Relaxed structures: P42/nmc HfO2(100) on P3221 SiO2(10-10)

4 cells of HfO2(100) on 3 of SiO2(10-10), with [001] along [0001]; the film is strained by +4.5% and +2.6% in the plane and −2.2% along its normal. The learned potential PET-MAD placed the film on the substrate, for up to three pairs of terminations. DFT then relaxed up to 6 Å on each side of the interface, with the rest of the substrate held and the rest of the film rigid, and the same atoms of each slab alone.

The strained slab of P42/nmc HfO2(100) alone (44 Hf and 88 O atoms), relaxed in r2SCAN+rVV10:
132
Lattice="0 5.3827 0 -14.622 0 0 0 0 32" pbc="T T F"
O -14.44 1.186 7.158
O -10.863 1.295 7.187
O -7.305 1.455 7.226
O -14.45 3.672 7.21
O -10.924 3.774 7.245
O -4.065 4.226 7.201
O -3.498 1.677 7.3
O -7.243 3.94 7.255
Hf -1.544 2.298 7.527
Hf -12.655 2.401 7.537
Hf -9.096 2.466 7.542
Hf -5.478 2.742 7.543
Hf -3.688 0.031 8.725
Hf -14.491 5.1 8.691
Hf -10.877 5.196 8.724
Hf -7.253 5.335 8.739
O -1.665 0.873 8.913
O -1.731 3.676 8.935
O -12.692 0.967 8.984
O -9.103 1.058 9.011
O -5.442 1.16 8.963
O -12.709 3.739 9.042
O -9.093 3.815 9.021
O -5.537 3.897 9.158
O -14.578 4.712 10.736
O -3.548 4.725 10.729
O -10.908 4.741 10.753
O -7.36 4.817 10.76
O -3.558 2.031 10.866
O -14.561 2.065 10.927
O -7.233 2.115 10.942
Hf -12.72 2.94 10.936
Hf -5.379 2.93 10.927
Hf -9.061 2.979 10.914
Hf -1.75 2.994 10.894
O -10.896 2.08 10.951
Hf -14.557 0.394 12.54
Hf -10.901 0.394 12.54
Hf -7.246 0.394 12.54
Hf -3.59 0.394 12.54
O -12.729 1.381 12.54
O -9.073 1.381 12.54
O -5.418 1.381 12.54
O -1.762 1.381 12.54
O -12.73 4.079 12.54
O -9.075 4.079 12.54
O -5.419 4.079 12.54
O -1.764 4.079 12.54
O -14.557 2.044 14.282
O -10.901 2.044 14.282
O -7.246 2.044 14.282
O -3.59 2.044 14.282
Hf -12.729 3.03 14.283
Hf -9.074 3.03 14.283
Hf -5.418 3.03 14.283
Hf -1.763 3.03 14.283
O -14.557 4.729 14.283
O -10.902 4.729 14.283
O -7.246 4.729 14.283
O -3.591 4.729 14.283
Hf -14.557 0.394 16.026
Hf -10.901 0.394 16.026
Hf -7.246 0.394 16.026
Hf -3.59 0.394 16.026
O -12.729 1.381 16.025
O -9.073 1.381 16.025
O -5.418 1.381 16.025
O -1.762 1.381 16.025
O -12.73 4.079 16.025
O -9.075 4.079 16.025
O -5.419 4.079 16.025
O -1.764 4.079 16.025
O -14.557 2.044 17.768
O -10.901 2.044 17.768
O -7.246 2.044 17.768
O -3.59 2.044 17.768
Hf -12.729 3.03 17.769
Hf -9.074 3.03 17.769
Hf -5.418 3.03 17.769
Hf -1.763 3.03 17.769
O -14.557 4.729 17.768
O -10.902 4.729 17.768
O -7.246 4.729 17.768
O -3.591 4.729 17.768
Hf -14.557 0.394 19.512
Hf -10.901 0.394 19.512
Hf -7.246 0.394 19.512
Hf -3.59 0.394 19.512
O -12.729 1.381 19.511
O -9.073 1.381 19.511
O -5.418 1.381 19.511
O -1.762 1.381 19.511
O -12.73 4.079 19.511
O -9.075 4.079 19.511
O -5.419 4.079 19.511
O -1.764 4.079 19.511
O -14.559 2.079 21.121
O -10.904 2.079 21.121
O -7.248 2.079 21.121
O -3.592 2.079 21.121
Hf -12.731 2.963 21.131
Hf -9.076 2.963 21.131
Hf -5.42 2.963 21.131
Hf -1.765 2.963 21.131
O -14.557 4.752 21.309
O -10.901 4.752 21.309
O -7.245 4.752 21.309
O -3.59 4.752 21.309
O -12.729 3.768 23.023
O -9.073 3.768 23.023
O -5.418 3.768 23.023
O -1.762 3.768 23.023
O -12.727 0.992 23.106
O -9.072 0.992 23.106
O -5.416 0.992 23.106
O -1.76 0.992 23.106
Hf -14.555 5.218 23.357
Hf -10.9 5.218 23.357
Hf -7.244 5.218 23.357
Hf -3.589 5.218 23.357
Hf -12.728 2.453 24.529
Hf -9.073 2.453 24.529
Hf -5.417 2.453 24.529
Hf -1.762 2.453 24.529
O -14.556 3.803 24.815
O -10.901 3.803 24.815
O -7.245 3.803 24.815
O -3.59 3.803 24.815
O -14.556 1.34 24.863
O -10.9 1.34 24.863
O -7.245 1.34 24.863
O -3.589 1.34 24.863

The interface (44 Hf, 178 O and 45 Si atoms), relaxed in r2SCAN+rVV10:
267
Lattice="0 5.3827 0 -14.622 0 0 0 0 53.76" pbc="T T F"
O -13.638 3.945 7.346
O -8.764 3.945 7.346
O -3.89 3.945 7.346
O -11.87 0.761 7.584
O -6.996 0.761 7.584
O -2.122 0.761 7.584
Si -13.154 5.165 8.135
Si -8.28 5.165 8.135
Si -3.406 5.165 8.135
O -14.216 1.032 8.441
O -9.342 1.032 8.441
O -4.468 1.032 8.441
Si -10.784 1.584 8.353
Si -5.91 1.584 8.353
Si -1.036 1.584 8.353
O -11.064 2.802 9.297
O -6.19 2.802 9.297
O -1.316 2.802 9.297
O -12.652 4.863 9.699
O -7.778 4.863 9.699
O -2.904 4.863 9.699
Si -11.986 3.586 10.395
Si -7.112 3.586 10.395
Si -2.238 3.586 10.395
O -12.996 2.469 10.97
O -8.122 2.469 10.97
O -3.248 2.469 10.97
O -11.05 4.16 11.581
O -6.176 4.16 11.581
O -1.302 4.16 11.581
O -10.09 1.18 12.104
O -5.216 1.18 12.104
O -0.342 1.18 12.104
Si -13.493 1.802 12.349
Si -8.619 1.802 12.349
Si -3.745 1.802 12.349
Si -11.053 0 12.65
Si -6.179 0 12.65
Si -1.305 0 12.65
O -12.53 0.604 12.876
O -7.656 0.604 12.876
O -2.782 0.604 12.876
O -13.515 2.984 13.444
O -8.641 2.984 13.444
O -3.767 2.984 13.444
O -10.51 4.779 14.042
O -5.636 4.779 14.042
O -0.762 4.779 14.042
Si -14.449 3.588 14.61
Si -9.575 3.588 14.61
Si -4.701 3.588 14.61
O -10.51 2.398 15.178
O -5.636 2.398 15.178
O -0.762 2.398 15.178
O -13.515 4.193 15.776
O -8.641 4.193 15.776
O -3.767 4.193 15.776
O -12.53 1.19 16.345
O -7.656 1.19 16.345
O -2.782 1.19 16.345
Si -11.053 1.794 16.571
Si -6.179 1.794 16.571
Si -1.305 1.794 16.571
Si -13.49 0 16.871
Si -8.616 0 16.871
Si -3.742 0 16.871
O -10.093 0.604 17.097
O -5.219 0.604 17.097
O -0.345 0.604 17.097
O -11.078 2.984 17.665
O -6.204 2.984 17.665
O -1.33 2.984 17.665
O -12.947 4.779 18.263
O -8.073 4.779 18.263
O -3.199 4.779 18.263
Si -12.012 3.588 18.831
Si -7.138 3.588 18.831
Si -2.264 3.588 18.831
O -12.947 2.398 19.399
O -8.073 2.398 19.399
O -3.199 2.398 19.399
O -11.078 4.193 19.997
O -6.204 4.193 19.997
O -1.33 4.193 19.997
O -10.093 1.19 20.566
O -5.219 1.19 20.566
O -0.345 1.19 20.566
Si -13.49 1.794 20.792
Si -8.616 1.794 20.792
Si -3.742 1.794 20.792
Si -11.053 0 21.092
Si -6.179 0 21.092
Si -1.305 0 21.092
O -12.53 0.604 21.318
O -7.656 0.604 21.318
O -2.782 0.604 21.318
O -13.515 2.984 21.886
O -8.641 2.984 21.886
O -3.767 2.984 21.886
O -10.496 4.771 22.483
O -5.635 4.779 22.488
O -0.768 4.792 22.486
Si -14.497 3.562 23.017
Si -4.732 3.555 23.027
Si -9.543 3.609 23.098
O -5.647 2.278 23.399
O -0.844 2.371 23.511
O -10.505 2.551 23.882
O -13.593 4.127 24.222
O -8.574 4.219 24.225
O -3.857 4.079 24.284
O -12.517 1.133 24.633
O -2.833 1.063 24.637
O -7.664 1.188 24.613
Si -6.187 1.786 24.829
Si -1.421 1.783 24.894
Si -11.089 1.72 25.132
Si -13.55 0.029 25.196
Si -8.541 0.034 25.325
Si -3.821 5.35 25.284
O -0.4 0.641 25.438
O -5.279 0.608 25.472
O -10.063 0.553 25.575
O -6.105 3.119 25.749
O -1.617 3.014 25.926
O -11.423 2.561 26.532
O -12.945 4.843 26.581
O -7.904 4.773 26.685
O -3.282 4.892 26.782
Si -7.114 3.38 26.984
O -8.028 2.058 27.082
O -14.023 2.463 27.227
Si -12.714 3.375 27.192
Si -2.578 3.44 27.159
O -3.747 2.366 27.317
O -6.38 3.315 28.446
O -1.725 3.497 28.561
O -12.258 3.557 28.741
O -5.85 0.469 28.857
Hf -3.983 1.157 28.86
Hf -0.156 1.688 28.919
O -9.46 0.407 28.951
O -1.928 0.762 28.987
Hf -7.691 1.447 28.973
O -12.899 0.841 29.099
Hf -11.022 1.699 29.183
O -9.353 2.94 29.174
Hf -5.791 4.143 30.296
O -3.845 4.983 30.292
O -4.192 2.421 30.354
Hf -1.841 4.524 30.44
O -0.084 2.941 30.456
Hf -9.366 4.352 30.545
Hf -12.89 4.554 30.54
O -0.099 0.194 30.635
O -7.249 2.558 30.642
O -7.532 5.245 30.659
O -11.103 0.147 30.785
O -11.298 2.84 30.821
O -2.048 0.869 32.192
O -2.02 3.534 32.241
Hf -3.9 1.854 32.345
Hf -0.165 1.858 32.32
O -5.528 3.539 32.307
O -13.182 3.641 32.337
O -9.269 0.756 32.45
O -12.972 0.917 32.419
Hf -7.449 1.699 32.434
O -9.275 3.422 32.37
O -5.62 0.824 32.456
Hf -11.061 1.701 32.463
O -11.138 0.148 34.088
O -7.482 0.148 34.088
O -3.827 0.148 34.088
O -0.171 0.148 34.088
O -11.139 2.846 34.088
O -7.483 2.846 34.088
O -3.828 2.846 34.088
O -0.172 2.846 34.088
Hf -12.965 4.545 34.089
Hf -9.31 4.545 34.089
Hf -5.654 4.545 34.089
Hf -1.999 4.545 34.089
O -12.966 0.812 35.831
O -9.31 0.812 35.831
O -5.654 0.812 35.831
O -1.999 0.812 35.831
Hf -11.138 1.798 35.831
Hf -7.482 1.798 35.831
Hf -3.827 1.798 35.831
Hf -0.171 1.798 35.831
O -12.966 3.497 35.831
O -9.31 3.497 35.831
O -5.655 3.497 35.831
O -1.999 3.497 35.831
O -11.138 0.148 37.574
O -7.482 0.148 37.574
O -3.827 0.148 37.574
O -0.171 0.148 37.574
O -11.139 2.846 37.574
O -7.483 2.846 37.574
O -3.828 2.846 37.574
O -0.172 2.846 37.574
Hf -12.965 4.545 37.574
Hf -9.31 4.545 37.574
Hf -5.654 4.545 37.574
Hf -1.999 4.545 37.574
O -12.966 0.812 39.316
O -9.31 0.812 39.316
O -5.654 0.812 39.316
O -1.999 0.812 39.316
Hf -11.138 1.798 39.317
Hf -7.482 1.798 39.317
Hf -3.827 1.798 39.317
Hf -0.171 1.798 39.317
O -12.966 3.497 39.317
O -9.31 3.497 39.317
O -5.655 3.497 39.317
O -1.999 3.497 39.317
O -11.138 0.148 41.059
O -7.482 0.148 41.059
O -3.827 0.148 41.059
O -0.171 0.148 41.059
O -11.139 2.846 41.059
O -7.483 2.846 41.059
O -3.828 2.846 41.059
O -0.172 2.846 41.059
Hf -12.965 4.545 41.06
Hf -9.31 4.545 41.06
Hf -5.654 4.545 41.06
Hf -1.999 4.545 41.06
O -12.968 0.846 42.67
O -9.312 0.846 42.67
O -5.657 0.846 42.67
O -2.001 0.846 42.67
Hf -11.14 1.73 42.68
Hf -7.485 1.73 42.68
Hf -3.829 1.73 42.68
Hf -0.174 1.73 42.68
O -12.965 3.52 42.857
O -9.31 3.52 42.857
O -5.654 3.52 42.857
O -1.999 3.52 42.857
O -11.138 2.535 44.571
O -7.482 2.535 44.571
O -3.827 2.535 44.571
O -0.171 2.535 44.571
O -11.136 5.143 44.655
O -7.48 5.143 44.655
O -3.825 5.143 44.655
O -0.169 5.143 44.655
Hf -12.964 3.986 44.906
Hf -9.309 3.986 44.906
Hf -5.653 3.986 44.906
Hf -1.998 3.986 44.906
Hf -11.137 1.22 46.077
Hf -7.481 1.22 46.077
Hf -3.826 1.22 46.077
Hf -0.171 1.22 46.077
O -12.964 0.108 46.412
O -9.309 0.108 46.412
O -5.653 0.108 46.412
O -1.998 0.108 46.412
O -12.965 2.57 46.363
O -9.309 2.57 46.363
O -5.654 2.57 46.363
O -1.998 2.57 46.363
